Relaxed structures from a DFT study of an adatom of Mo on the S face on free-standing monolayer MoSSe (Janus 2H)

They can include metastable forms and reference structures, such as a clean host or a free molecule. Learned potentials proposed many of the starting structures, and made any amorphous part.

A slab (Mo37S36Se36, charge +1, net moment 5 μB), relaxed in r2SCAN+rVV10:
109
Lattice="19.4219 0 0 -9.7109 16.8198 0 0 0 19" pbc="T T F"
Se 0.002 1.861 7.144
Se 3.238 1.866 7.131
Se 6.474 1.869 7.119
Se 9.711 1.869 7.12
Se 12.948 1.865 7.131
Se 16.184 1.861 7.144
Se -1.618 4.666 7.125
Se 1.62 4.67 7.121
Se 4.858 4.671 7.119
Se 8.093 4.672 7.12
Se 11.328 4.671 7.12
Se 14.565 4.67 7.121
Se -3.238 7.475 7.117
Se 0.002 7.475 7.117
Se 3.24 7.475 7.121
Se 6.478 7.476 7.131
Se 9.708 7.476 7.131
Se 12.945 7.475 7.121
Se -4.861 10.282 7.125
Se -1.618 10.28 7.117
Se 1.624 10.282 7.125
Se 4.863 10.281 7.144
Se 11.322 10.281 7.144
Se -6.479 13.087 7.144
Se -3.238 13.085 7.121
Se 0.002 13.085 7.121
Se 3.243 13.087 7.144
Se -4.858 15.888 7.131
Se -1.618 15.888 7.119
Se 1.621 15.888 7.131
Se 8.093 10.279 7.156
Se 6.488 13.09 7.21
Se 9.698 13.09 7.21
Se -8.092 15.885 7.156
Se 4.856 15.885 7.157
Se 8.093 15.87 7.21
Mo 3.246 0.005 8.834
Mo 6.478 0.002 8.814
Mo 9.708 0.002 8.814
Mo 12.939 0.005 8.835
Mo -1.618 2.806 8.829
Mo 1.624 2.81 8.823
Mo 4.86 2.805 8.814
Mo 8.093 2.803 8.811
Mo 11.326 2.805 8.815
Mo 14.561 2.81 8.823
Mo -3.238 5.608 8.811
Mo 0.002 5.608 8.811
Mo 3.239 5.606 8.811
Mo 6.475 5.602 8.814
Mo 9.711 5.602 8.814
Mo 12.947 5.606 8.811
Mo -4.855 8.408 8.811
Mo -1.618 8.41 8.807
Mo 1.619 8.408 8.811
Mo 4.853 8.402 8.823
Mo 8.093 8.399 8.834
Mo 11.333 8.402 8.823
Mo -6.471 11.212 8.829
Mo -3.235 11.214 8.811
Mo -0.001 11.214 8.811
Mo 3.235 11.212 8.83
Mo -4.847 14.018 8.823
Mo -1.618 14.018 8.811
Mo 1.611 14.018 8.823
Mo 0.021 0.016 8.86
Mo 16.165 0.017 8.86
Mo 6.471 11.187 8.86
Mo 9.715 11.186 8.86
Mo -8.067 14.026 8.86
Mo 4.831 14.026 8.86
Mo 8.093 14.017 8.912
S 3.248 1.881 10.346
S 6.478 1.871 10.337
S 9.707 1.871 10.337
S 12.937 1.881 10.347
S -1.618 4.683 10.339
S 1.622 4.682 10.338
S 4.857 4.672 10.337
S 8.093 4.667 10.337
S 11.329 4.672 10.337
S 14.564 4.682 10.338
S -3.235 7.476 10.332
S -0.001 7.476 10.332
S 3.231 7.468 10.338
S 6.469 7.46 10.347
S 9.717 7.46 10.346
S 12.955 7.468 10.338
S -4.846 10.273 10.339
S -1.618 10.277 10.332
S 1.609 10.273 10.339
S -3.227 13.08 10.338
S -0.009 13.08 10.338
S -4.839 15.889 10.346
S -1.618 15.886 10.337
S 1.602 15.889 10.347
S 0.013 1.902 10.36
S 16.173 1.902 10.36
S 8.093 10.249 10.374
S 4.834 10.252 10.36
S 11.352 10.252 10.36
S 6.392 13.034 10.426
S 9.794 13.034 10.426
S -6.439 13.076 10.36
S 3.203 13.076 10.36
S -8.066 15.9 10.374
S 4.83 15.9 10.374
S 8.093 15.98 10.427
Mo 8.093 14.016 11.883

A slab (Mo37S36Se36, charge +1, net moment 5 μB), relaxed in r2SCAN+rVV10:
109
Lattice="19.4219 0 0 -9.7109 16.8198 0 0 0 19" pbc="T T F"
Se 3.238 1.868 7.104
Se 6.475 1.867 7.083
Se 9.711 1.867 7.083
Se 12.948 1.868 7.104
Se -1.618 4.656 7.13
Se 1.619 4.673 7.104
Se 4.855 4.671 7.083
Se 8.093 4.672 7.075
Se 11.331 4.671 7.083
Se 14.567 4.672 7.104
Se -3.235 7.467 7.097
Se -0.001 7.468 7.097
Se 3.237 7.476 7.083
Se 6.474 7.475 7.075
Se 9.712 7.475 7.075
Se 12.95 7.476 7.083
Se -4.855 10.279 7.086
Se -1.618 10.276 7.088
Se 1.619 10.279 7.086
Se 4.855 10.279 7.083
Se 8.093 10.28 7.084
Se 11.331 10.279 7.083
Se -6.479 13.087 7.097
Se -3.239 13.083 7.088
Se 0.003 13.083 7.088
Se 3.244 13.087 7.098
Se 6.474 13.081 7.104
Se 9.712 13.081 7.104
Se -8.106 15.893 7.131
Se -4.862 15.888 7.097
Se -1.618 15.885 7.086
Se 1.626 15.888 7.098
Se 4.87 15.893 7.131
Se -0.001 1.867 7.162
Se 16.187 1.867 7.162
Se 8.093 15.887 7.162
Mo 3.242 0.001 8.804
Mo 6.477 0.001 8.779
Mo 9.709 0.001 8.779
Mo 12.943 0.002 8.804
Mo -1.618 2.817 8.848
Mo 1.651 2.821 8.808
Mo 4.867 2.805 8.781
Mo 8.093 2.805 8.771
Mo 11.319 2.806 8.782
Mo 14.535 2.821 8.809
Mo -3.24 5.61 8.804
Mo 0.005 5.61 8.804
Mo 3.245 5.614 8.782
Mo 6.477 5.608 8.768
Mo 9.709 5.608 8.768
Mo 12.941 5.614 8.782
Mo -4.857 8.411 8.779
Mo -1.618 8.41 8.785
Mo 1.622 8.411 8.779
Mo 4.858 8.408 8.771
Mo 8.093 8.406 8.769
Mo 11.328 8.409 8.771
Mo -6.474 11.21 8.779
Mo -3.237 11.213 8.778
Mo 0.001 11.213 8.778
Mo 3.238 11.21 8.779
Mo 6.472 11.202 8.782
Mo 9.715 11.202 8.782
Mo -8.091 14.011 8.804
Mo -4.854 14.016 8.785
Mo -1.618 14.017 8.778
Mo 1.618 14.016 8.785
Mo 4.855 14.011 8.804
Mo 8.093 13.98 8.809
Mo -9.698 16.812 8.848
Mo 6.462 16.812 8.848
S 3.271 1.876 10.321
S 6.485 1.871 10.301
S 9.701 1.871 10.301
S 12.915 1.876 10.321
S -1.618 4.702 10.343
S 1.643 4.697 10.321
S 4.869 4.679 10.3
S 8.093 4.675 10.292
S 11.317 4.679 10.3
S 14.544 4.697 10.321
S -3.241 7.488 10.312
S 0.005 7.488 10.312
S 3.245 7.483 10.301
S 6.477 7.473 10.293
S 9.709 7.473 10.292
S 12.941 7.483 10.301
S -4.855 10.278 10.301
S -1.618 10.282 10.303
S 1.619 10.278 10.302
S 4.853 10.268 10.301
S 8.093 10.264 10.3
S 11.333 10.268 10.301
S 6.464 13.049 10.321
S 9.722 13.049 10.321
S -6.464 13.071 10.312
S -3.233 13.08 10.303
S -0.002 13.08 10.303
S 3.229 13.071 10.312
S -8.065 15.87 10.343
S -4.841 15.883 10.312
S -1.618 15.885 10.302
S 1.605 15.883 10.312
S 4.83 15.87 10.344
S 0.055 1.9 10.373
S 16.132 1.9 10.374
S 8.093 15.823 10.374
Mo 17.807 0.934 11.925

A slab (Mo37S36Se36, charge +2, net moment 4 μB), relaxed in HSE06:
109
Lattice="19.289 0 0 -9.6445 16.7047 0 0 0 19" pbc="T T F"
Se 3.202 1.869 7.133
Se 6.426 1.861 7.101
Se 9.648 1.861 7.101
Se 12.872 1.869 7.135
Se 1.61 4.635 7.134
Se 4.82 4.639 7.108
Se 8.037 4.64 7.095
Se 11.254 4.639 7.108
Se 14.464 4.634 7.133
Se -3.219 7.418 7.108
Se 0.005 7.418 7.109
Se 3.217 7.417 7.099
Se 6.43 7.419 7.087
Se 9.644 7.419 7.086
Se 12.858 7.417 7.098
Se -4.824 10.206 7.084
Se -1.607 10.205 7.087
Se 1.61 10.206 7.085
Se 4.824 10.203 7.083
Se 8.037 10.201 7.081
Se 11.251 10.203 7.081
Se -6.431 12.993 7.086
Se -3.216 12.997 7.084
Se 0.003 12.997 7.085
Se 3.218 12.993 7.089
Se 6.431 12.988 7.094
Se 9.643 12.987 7.093
Se -8.046 15.778 7.119
Se -4.831 15.786 7.101
Se -1.606 15.784 7.092
Se 1.618 15.786 7.103
Se 4.833 15.778 7.122
Se 8.037 15.769 7.116
Se 0.001 1.859 7.172
Se 16.074 1.858 7.175
Se -1.607 4.641 7.155
Mo 3.21 0 8.801
Mo 6.429 0.002 8.781
Mo 9.646 0.003 8.782
Mo 12.866 0.001 8.804
Mo -1.605 2.792 8.833
Mo 1.619 2.802 8.845
Mo 4.829 2.787 8.799
Mo 8.037 2.787 8.783
Mo 11.245 2.788 8.8
Mo 14.455 2.807 8.847
Mo 0.017 5.584 8.821
Mo 3.224 5.574 8.803
Mo 6.433 5.57 8.781
Mo 9.641 5.571 8.781
Mo 12.851 5.575 8.803
Mo 16.056 5.583 8.819
Mo 8.037 8.349 8.769
Mo -1.607 8.356 8.784
Mo 1.614 8.359 8.782
Mo 4.827 8.352 8.774
Mo 11.248 8.352 8.773
Mo 14.461 8.359 8.78
Mo -3.216 11.138 8.767
Mo 0.002 11.138 8.768
Mo 3.218 11.134 8.769
Mo 6.431 11.127 8.77
Mo 9.644 11.127 8.769
Mo 12.857 11.134 8.767
Mo -4.824 13.92 8.773
Mo -1.607 13.922 8.77
Mo 1.611 13.92 8.775
Mo 4.822 13.907 8.785
Mo 8.038 13.901 8.792
Mo 11.253 13.907 8.783
Mo 6.45 16.667 8.827
Mo 9.628 16.669 8.823
S 3.245 1.852 10.325
S 6.44 1.854 10.304
S 9.633 1.854 10.305
S 12.828 1.854 10.327
S 4.841 4.648 10.311
S 8.037 4.644 10.299
S 11.234 4.649 10.311
S 1.632 4.671 10.338
S 14.442 4.675 10.339
S 3.227 7.442 10.302
S 6.435 7.429 10.292
S 9.64 7.429 10.291
S 12.847 7.443 10.301
S -3.226 7.459 10.308
S 0.011 7.459 10.31
S -4.825 10.219 10.288
S -1.607 10.22 10.288
S 1.611 10.219 10.289
S 4.824 10.206 10.287
S 8.038 10.2 10.286
S 11.251 10.206 10.286
S -6.424 12.98 10.291
S -3.214 12.992 10.285
S -0.001 12.992 10.286
S 3.21 12.98 10.293
S 6.426 12.965 10.298
S 9.65 12.965 10.297
S -8.025 15.742 10.314
S 4.812 15.742 10.316
S 8.041 15.719 10.335
S -4.816 15.769 10.3
S -1.607 15.773 10.293
S 1.601 15.769 10.302
S 0.024 1.808 10.366
S 16.061 1.817 10.357
S -1.609 4.708 10.351
Mo 17.666 2.689 11.919

A slab (Mo37S36Se36, charge +1, net moment 5 μB), relaxed in HSE06:
109
Lattice="19.289 0 0 -9.6445 16.7047 0 0 0 19" pbc="T T F"
Se 0.002 1.848 7.1
Se 16.073 1.848 7.1
Se 3.216 1.853 7.087
Se 6.43 1.856 7.076
Se 9.645 1.856 7.076
Se 12.859 1.853 7.087
Se -1.607 4.634 7.081
Se 1.609 4.638 7.078
Se 4.825 4.639 7.076
Se 8.038 4.64 7.076
Se 11.251 4.639 7.076
Se 14.466 4.637 7.078
Se -3.215 7.423 7.074
Se 0.002 7.423 7.074
Se 3.218 7.424 7.078
Se 6.433 7.425 7.087
Se 9.642 7.425 7.087
Se 12.857 7.424 7.078
Se -4.827 10.211 7.082
Se -1.607 10.21 7.074
Se 1.614 10.211 7.082
Se 4.831 10.211 7.1
Se 8.038 10.209 7.113
Se 11.245 10.211 7.1
Se -6.435 12.998 7.1
Se -3.216 12.995 7.078
Se 0.002 12.995 7.078
Se 3.222 12.998 7.1
Se -8.037 15.776 7.112
Se -4.824 15.778 7.087
Se -1.607 15.778 7.076
Se 1.61 15.778 7.087
Se 4.823 15.776 7.113
Se 6.444 13 7.164
Se 9.631 13 7.164
Se 8.038 15.76 7.164
Mo 0.019 0.015 8.807
Mo 3.224 0.005 8.782
Mo 6.433 0.002 8.763
Mo 9.642 0.002 8.763
Mo 12.851 0.005 8.782
Mo 16.056 0.015 8.807
Mo -1.607 2.786 8.777
Mo 1.613 2.79 8.771
Mo 4.826 2.785 8.763
Mo 8.038 2.784 8.759
Mo 11.249 2.785 8.763
Mo 14.462 2.79 8.771
Mo -3.215 5.569 8.76
Mo 0.002 5.569 8.76
Mo 3.217 5.567 8.76
Mo 6.43 5.564 8.763
Mo 9.645 5.564 8.763
Mo 12.859 5.567 8.76
Mo 4.82 8.345 8.771
Mo 8.038 8.342 8.782
Mo 11.256 8.345 8.771
Mo -4.821 8.351 8.76
Mo -1.607 8.352 8.756
Mo 1.608 8.351 8.76
Mo -6.427 11.135 8.777
Mo -3.213 11.137 8.76
Mo -0.001 11.137 8.76
Mo 3.213 11.135 8.777
Mo 6.427 11.112 8.807
Mo 9.649 11.112 8.807
Mo -8.014 13.929 8.807
Mo -4.814 13.921 8.771
Mo -1.607 13.922 8.76
Mo 1.6 13.921 8.771
Mo 4.8 13.929 8.807
Mo 8.038 13.92 8.862
S 0.012 1.887 10.3
S 3.226 1.868 10.287
S 6.434 1.858 10.278
S 9.641 1.858 10.278
S 12.849 1.868 10.287
S 16.063 1.887 10.3
S 1.611 4.649 10.279
S 4.823 4.639 10.278
S 8.038 4.635 10.278
S 11.252 4.64 10.278
S 14.464 4.649 10.279
S -1.607 4.651 10.281
S -3.212 7.425 10.274
S -0.001 7.425 10.274
S 3.209 7.417 10.28
S 6.425 7.409 10.287
S 9.651 7.409 10.287
S 12.867 7.417 10.279
S -4.812 10.203 10.281
S -1.607 10.206 10.274
S 1.599 10.203 10.281
S 4.802 10.182 10.301
S 8.038 10.178 10.314
S 11.273 10.182 10.3
S -6.396 12.987 10.3
S -3.205 12.99 10.28
S -0.009 12.99 10.28
S 3.183 12.987 10.301
S -8.01 15.791 10.314
S -4.806 15.779 10.287
S -1.607 15.777 10.278
S 1.592 15.779 10.287
S 4.797 15.792 10.314
S 6.357 12.95 10.356
S 9.719 12.95 10.356
S 8.038 15.862 10.355
Mo 8.038 13.921 11.926

A slab (Mo37S36Se36, charge +1, net moment 5 μB), relaxed in HSE06:
109
Lattice="19.289 0 0 -9.6445 16.7047 0 0 0 19" pbc="T T F"
Se 0.004 1.858 7.02
Se 3.216 1.859 6.992
Se 6.43 1.857 6.977
Se 9.645 1.857 6.977
Se 12.859 1.859 6.992
Se 16.071 1.858 7.02
Se -1.607 4.636 6.999
Se 1.611 4.639 6.992
Se 4.823 4.64 6.98
Se 8.037 4.641 6.974
Se 11.252 4.64 6.98
Se 14.464 4.639 6.992
Se -3.215 7.421 6.983
Se 0.001 7.421 6.983
Se 3.216 7.424 6.978
Se 6.431 7.424 6.975
Se 9.644 7.424 6.974
Se 12.859 7.424 6.977
Se -4.823 10.208 6.976
Se -1.607 10.207 6.976
Se 1.609 10.208 6.976
Se 4.823 10.208 6.977
Se 8.037 10.208 6.98
Se 11.251 10.208 6.977
Se -6.433 12.994 6.983
Se -3.216 12.993 6.976
Se 0.002 12.993 6.976
Se 3.219 12.994 6.983
Se 6.433 12.99 6.992
Se 9.642 12.99 6.992
Se -8.04 15.779 6.999
Se -4.825 15.779 6.983
Se -1.607 15.778 6.976
Se 1.611 15.779 6.983
Se 4.826 15.779 6.999
Se 8.038 15.772 7.02
Mo 3.219 0.001 8.675
Mo 6.432 0.001 8.662
Mo 9.643 0.001 8.662
Mo 12.857 0.001 8.675
Mo -1.607 2.795 8.693
Mo 1.626 2.795 8.687
Mo 4.829 2.786 8.667
Mo 8.037 2.786 8.66
Mo 11.245 2.786 8.667
Mo 14.449 2.795 8.687
Mo -3.217 5.571 8.675
Mo 0.003 5.571 8.675
Mo 3.22 5.573 8.667
Mo 6.432 5.569 8.66
Mo 9.643 5.569 8.66
Mo 12.855 5.573 8.667
Mo -4.824 8.353 8.662
Mo -1.607 8.353 8.663
Mo 1.61 8.353 8.662
Mo 4.824 8.351 8.66
Mo 8.037 8.35 8.66
Mo 11.251 8.351 8.66
Mo -6.43 11.134 8.662
Mo -3.215 11.136 8.659
Mo 0.001 11.136 8.659
Mo 3.216 11.134 8.662
Mo 6.428 11.13 8.667
Mo 9.647 11.13 8.667
Mo -8.036 13.917 8.675
Mo -4.821 13.92 8.663
Mo -1.607 13.921 8.659
Mo 1.607 13.92 8.663
Mo 4.822 13.917 8.675
Mo 8.038 13.899 8.687
Mo -9.635 16.699 8.693
Mo 6.421 16.699 8.693
S 0.017 1.866 10.215
S 3.237 1.858 10.191
S 6.437 1.857 10.179
S 9.638 1.857 10.179
S 12.838 1.858 10.191
S 16.058 1.866 10.214
S 4.831 4.645 10.18
S 8.037 4.642 10.176
S 11.244 4.645 10.18
S -1.607 4.659 10.197
S 1.621 4.658 10.191
S 14.454 4.658 10.191
S -3.217 7.433 10.182
S 0.003 7.433 10.182
S 3.219 7.43 10.179
S 6.431 7.423 10.176
S 9.644 7.423 10.176
S 12.856 7.43 10.179
S -4.821 10.209 10.177
S -1.607 10.211 10.176
S 1.607 10.209 10.177
S 4.819 10.202 10.179
S 8.037 10.199 10.18
S 11.255 10.202 10.179
S -6.423 12.986 10.182
S -3.212 12.991 10.176
S -0.002 12.991 10.176
S 3.209 12.986 10.182
S 6.421 12.972 10.191
S 9.654 12.972 10.191
S -8.02 15.767 10.197
S -4.813 15.774 10.182
S -1.607 15.776 10.177
S 1.599 15.774 10.182
S 4.806 15.767 10.197
S 8.038 15.757 10.214
Mo 17.68 0.924 12.026

A slab (Mo37S36Se36, net moment 4 μB), relaxed in HSE06:
109
Lattice="19.289 0 0 -9.6445 16.7047 0 0 0 19" pbc="T T F"
Se 3.217 1.857 7.204
Se 6.427 1.856 7.169
Se 9.645 1.857 7.154
Se 12.863 1.856 7.17
Se 16.074 1.856 7.204
Se -1.605 4.625 7.191
Se 1.606 4.625 7.19
Se 4.821 4.638 7.17
Se 8.037 4.64 7.154
Se 11.253 4.64 7.154
Se 14.469 4.637 7.17
Se -3.214 7.422 7.157
Se 0 7.416 7.163
Se 3.214 7.422 7.156
Se 6.431 7.424 7.154
Se 9.645 7.425 7.154
Se 12.859 7.424 7.154
Se -4.823 10.21 7.157
Se -1.608 10.208 7.151
Se 1.608 10.208 7.151
Se 4.824 10.21 7.156
Se 8.039 10.212 7.17
Se 11.25 10.212 7.17
Se -6.442 13.002 7.191
Se -3.222 12.996 7.164
Se 0 12.993 7.151
Se 3.222 12.996 7.163
Se 6.442 13.001 7.191
Se 9.645 12.992 7.204
Se -4.835 15.783 7.19
Se -1.609 15.777 7.156
Se 1.61 15.777 7.156
Se 4.835 15.782 7.19
Se 0.001 1.808 7.297
Se -8.077 15.801 7.298
Se 8.077 15.799 7.296
Mo 9.645 -0.001 8.837
Mo 8.043 2.786 8.84
Mo 11.247 2.786 8.84
Mo 6.435 5.572 8.84
Mo 9.645 5.568 8.836
Mo 12.856 5.572 8.84
Mo 8.037 8.347 8.84
Mo 11.254 8.347 8.841
Mo -4.821 8.352 8.837
Mo -1.607 8.356 8.838
Mo 1.608 8.356 8.838
Mo 4.822 8.353 8.837
Mo -3.211 11.134 8.838
Mo 0 11.136 8.833
Mo 3.212 11.134 8.838
Mo -1.603 13.919 8.838
Mo 1.604 13.919 8.838
Mo 3.265 0.029 8.907
Mo 16.026 0.027 8.906
Mo 1.656 2.812 8.907
Mo 4.837 2.792 8.867
Mo 14.454 2.791 8.867
Mo 17.635 2.811 8.907
Mo -3.217 5.581 8.852
Mo 0.001 5.576 8.866
Mo 3.218 5.582 8.852
Mo -6.419 11.127 8.853
Mo 6.42 11.127 8.852
Mo 9.645 11.122 8.867
Mo -4.814 13.917 8.866
Mo 4.815 13.916 8.865
Mo 8.037 13.866 8.908
Mo 11.252 13.866 8.908
Mo -3.201 16.701 8.852
Mo 3.202 16.701 8.852
Mo 9.641 16.703 9.048
S 3.261 1.883 10.412
S 6.454 1.858 10.366
S 9.645 1.855 10.354
S 12.837 1.857 10.366
S 16.03 1.881 10.412
S 8.042 4.643 10.353
S 11.248 4.643 10.354
S -1.623 4.686 10.391
S 1.625 4.687 10.391
S 4.836 4.66 10.366
S 14.455 4.659 10.366
S -3.216 7.439 10.359
S 0.001 7.444 10.362
S 3.217 7.439 10.358
S 6.429 7.425 10.354
S 9.645 7.419 10.354
S 12.861 7.425 10.355
S -4.81 10.199 10.359
S -1.603 10.21 10.352
S 1.604 10.21 10.352
S 4.811 10.199 10.358
S 8.027 10.188 10.366
S 11.262 10.188 10.367
S 9.644 12.941 10.412
S -6.397 12.955 10.391
S -3.197 12.983 10.362
S 0.001 12.988 10.352
S 3.198 12.982 10.361
S 6.398 12.955 10.391
S -4.772 15.768 10.391
S -1.593 15.771 10.358
S 1.594 15.771 10.358
S 4.774 15.768 10.391
S 0 1.999 10.483
S -7.911 15.706 10.482
S 7.912 15.705 10.482
Mo 0 -0.002 11.849

A slab (Mo37S36Se36, net moment 6 μB), relaxed in HSE06:
109
Lattice="19.289 0 0 -9.6445 16.7047 0 0 0 19" pbc="T T F"
Se 6.43 1.856 7.047
Se 9.645 1.856 7.047
Se 1.607 4.64 7.049
Se 4.823 4.64 7.047
Se 8.037 4.64 7.047
Se 11.252 4.64 7.047
Se 14.467 4.64 7.049
Se -3.214 7.424 7.047
Se 0 7.424 7.047
Se 3.215 7.424 7.049
Se 12.86 7.424 7.049
Se -1.607 10.208 7.047
Se -3.214 12.992 7.049
Se 0 12.992 7.049
Se -1.607 15.777 7.048
Se 0.002 1.852 7.064
Se 3.216 1.856 7.055
Se 12.859 1.856 7.055
Se 16.073 1.852 7.064
Se -1.607 4.637 7.053
Se 6.43 7.424 7.055
Se 9.644 7.424 7.055
Se -4.824 10.21 7.053
Se 1.61 10.21 7.053
Se 4.826 10.209 7.064
Se 8.037 10.203 7.066
Se 11.248 10.209 7.064
Se -6.432 12.995 7.064
Se 3.218 12.995 7.064
Se 6.434 12.995 7.096
Se 9.64 12.995 7.097
Se -8.032 15.779 7.066
Se -4.822 15.777 7.055
Se 1.608 15.777 7.055
Se 4.818 15.779 7.066
Se 8.038 15.771 7.096
Mo 3.223 0.004 8.744
Mo 6.434 0.001 8.732
Mo 9.641 0.001 8.732
Mo 12.852 0.004 8.744
Mo -1.607 2.789 8.744
Mo 1.61 2.792 8.738
Mo 4.826 2.787 8.732
Mo 8.037 2.784 8.729
Mo 11.249 2.787 8.732
Mo 14.465 2.792 8.738
Mo -3.214 5.571 8.731
Mo 0 5.571 8.731
Mo 3.215 5.568 8.731
Mo 6.429 5.564 8.732
Mo 9.646 5.564 8.732
Mo 12.859 5.568 8.731
Mo 4.816 8.346 8.738
Mo 8.037 8.344 8.744
Mo 11.259 8.346 8.738
Mo -4.819 8.351 8.731
Mo -1.607 8.352 8.729
Mo 1.605 8.351 8.732
Mo -6.425 11.134 8.744
Mo -3.212 11.135 8.731
Mo -0.002 11.135 8.732
Mo 3.211 11.134 8.744
Mo -4.814 13.918 8.738
Mo -1.607 13.921 8.731
Mo 1.599 13.918 8.738
Mo 0.03 0.013 8.759
Mo 16.045 0.013 8.759
Mo 6.433 11.104 8.759
Mo 9.642 11.104 8.759
Mo -8.01 13.94 8.759
Mo 4.796 13.939 8.759
Mo 8.037 13.921 8.778
S 6.433 1.857 10.246
S 9.642 1.857 10.246
S 1.609 4.648 10.249
S 4.823 4.64 10.247
S 8.037 4.637 10.246
S 11.252 4.64 10.247
S 14.466 4.648 10.249
S -3.212 7.425 10.247
S -0.002 7.425 10.247
S 3.209 7.419 10.249
S 12.866 7.419 10.249
S -1.607 10.206 10.247
S -3.207 12.989 10.249
S -0.007 12.989 10.249
S -1.607 15.776 10.247
S 0.009 1.877 10.262
S 3.222 1.866 10.252
S 12.853 1.866 10.252
S 16.066 1.877 10.262
S -1.607 4.65 10.251
S 6.425 7.413 10.252
S 9.65 7.413 10.252
S -4.814 10.204 10.251
S 1.599 10.203 10.251
S 4.808 10.19 10.262
S 8.037 10.179 10.272
S 11.267 10.19 10.262
S -6.406 12.989 10.262
S 3.192 12.989 10.262
S 6.382 12.965 10.304
S 9.692 12.965 10.303
S -8.011 15.791 10.272
S -4.809 15.777 10.252
S 1.595 15.778 10.252
S 4.797 15.791 10.272
S 8.037 15.832 10.303
Mo 8.038 13.92 11.953

A slab (Mo37S36Se36, charge -1, net moment 3 μB), relaxed in r2SCAN+rVV10:
109
Lattice="19.4219 0 0 -9.7109 16.8198 0 0 0 19" pbc="T T F"
Se 3.242 1.873 7.285
Se 6.472 1.872 7.272
Se 9.712 1.872 7.265
Se 12.952 1.872 7.277
Se 16.182 1.869 7.3
Se -1.615 4.657 7.304
Se 1.613 4.658 7.301
Se 4.853 4.674 7.282
Se 8.092 4.68 7.273
Se 11.331 4.679 7.276
Se 14.569 4.672 7.288
Se -3.236 7.472 7.285
Se -0.001 7.464 7.288
Se 3.235 7.474 7.281
Se 6.476 7.484 7.284
Se 9.711 7.488 7.287
Se 12.946 7.483 7.286
Se -4.859 10.281 7.287
Se -1.619 10.272 7.277
Se 1.619 10.273 7.277
Se 4.859 10.282 7.286
Se 8.099 10.295 7.308
Se 11.322 10.295 7.308
Se -6.488 13.092 7.313
Se -3.242 13.077 7.278
Se 0 13.074 7.267
Se 3.242 13.078 7.28
Se 6.488 13.095 7.318
Se 9.709 13.098 7.346
Se -4.856 15.88 7.281
Se -1.616 15.881 7.262
Se 1.618 15.881 7.264
Se 4.858 15.88 7.288
Se -0.002 1.837 7.362
Se -8.115 15.896 7.373
Se 8.119 15.9 7.388
Mo 3.287 0.027 8.984
Mo 16.131 0.019 9.001
Mo 1.661 2.798 8.995
Mo 4.865 2.807 8.975
Mo 8.096 2.805 8.958
Mo 11.325 2.805 8.961
Mo 14.556 2.807 8.983
Mo 17.764 2.804 9.005
Mo -3.238 5.614 8.98
Mo 0 5.608 8.991
Mo 3.238 5.614 8.975
Mo 6.476 5.611 8.968
Mo 9.711 5.61 8.967
Mo 12.946 5.611 8.972
Mo -4.852 8.41 8.975
Mo -1.617 8.41 8.973
Mo 1.617 8.41 8.972
Mo 4.852 8.41 8.973
Mo 8.091 8.412 8.982
Mo 11.331 8.412 8.983
Mo -6.462 11.21 8.991
Mo -3.23 11.21 8.97
Mo 0 11.21 8.964
Mo 3.23 11.21 8.97
Mo 6.461 11.209 8.992
Mo 9.711 11.214 9.015
Mo -4.841 14.013 8.984
Mo -1.613 14.012 8.958
Mo 1.612 14.012 8.959
Mo 4.839 14.013 8.989
Mo 8.08 13.994 9.046
Mo 11.341 13.994 9.039
Mo -3.221 16.816 8.959
Mo 0 16.818 8.952
Mo 3.22 16.815 8.964
Mo 0.01 0 9.077
S 3.272 1.878 10.524
S 6.49 1.867 10.483
S 9.709 1.865 10.478
S 12.93 1.867 10.489
S 16.151 1.879 10.528
S -1.628 4.686 10.513
S 1.631 4.681 10.506
S 4.862 4.679 10.493
S 8.094 4.67 10.486
S 11.326 4.67 10.488
S 14.559 4.68 10.499
S -3.235 7.482 10.5
S 0.001 7.482 10.501
S 3.235 7.48 10.498
S 6.47 7.474 10.496
S 9.71 7.471 10.499
S 12.951 7.475 10.498
S -4.839 10.273 10.503
S -1.613 10.279 10.493
S 1.612 10.278 10.493
S 4.838 10.271 10.502
S 8.081 10.27 10.517
S 11.341 10.27 10.517
S -6.434 13.061 10.526
S -3.218 13.078 10.494
S -0.001 13.08 10.484
S 3.215 13.076 10.496
S 6.432 13.057 10.53
S -4.811 15.887 10.499
S -1.607 15.881 10.479
S 1.604 15.881 10.481
S 4.802 15.882 10.509
S 0.001 1.934 10.65
S 9.713 13.068 10.558
S -7.906 15.829 10.69
S 7.877 15.815 10.719
Mo 9.699 16.726 11.738
